Relaxed point defects in Mn5BiPb4Te10 (C2/m)

Each is one defect in a periodic cell, named by the atoms that it adds and removes. Nearby atoms may have rearranged, and its site needn't be the most stable one. Unless it was free, the lattice is the bulk crystal's, which may come from another functional.

One interstitial H atom (Bi2HMn10Pb8Te20, net moment 1 μB), relaxed in r2SCAN+rVV10 with the lattice free:
41
Lattice="7.4809 -0.0003 0.0342 8.7604 10.6457 7.382 8.7622 -10.6445 7.3798" pbc="T T T"
Mn 7.444 0.009 0.135
Te 8.778 -2.12 1.747
Te 8.777 2.139 1.749
Te 5.065 0.009 1.777
Pb 10.001 -4.338 3.718
Pb 6.278 -2.182 3.72
Bi 9.947 0.008 3.735
Pb 6.276 2.199 3.721
Pb 9.999 4.356 3.72
Te 7.507 -4.369 5.711
Te 11.18 -2.1 5.731
Te 7.586 0.009 5.67
Te 11.177 2.119 5.731
Te 7.503 4.389 5.711
Te 11.269 -6.463 5.845
Te 11.266 6.484 5.843
Mn 12.493 -4.344 7.294
Mn 8.736 -2.15 7.319
Mn 8.734 2.169 7.318
Mn 12.491 4.364 7.293
Mn 8.752 -6.4 7.367
Mn 8.749 6.42 7.364
Mn 12.66 -8.459 7.511
Mn 12.213 0.009 7.487
Mn 12.66 8.476 7.51
Te 13.665 -2.203 8.667
Te 13.663 2.22 8.665
Te 13.799 -6.31 9.035
Te 17.487 -4.22 8.968
Te 17.276 0.011 9.008
Te 17.485 4.24 8.966
Te 13.796 6.329 9.036
H 19.965 0.013 10.584
Pb 18.736 -2.044 10.99
Pb 18.737 2.065 10.994
Pb 15.01 -4.054 11.078
Pb 15.01 4.076 11.079
Bi 14.272 0.016 11.153
Te 16.389 -2.092 13.262
Te 16.388 2.115 13.265
Te 20.143 0.009 13.659
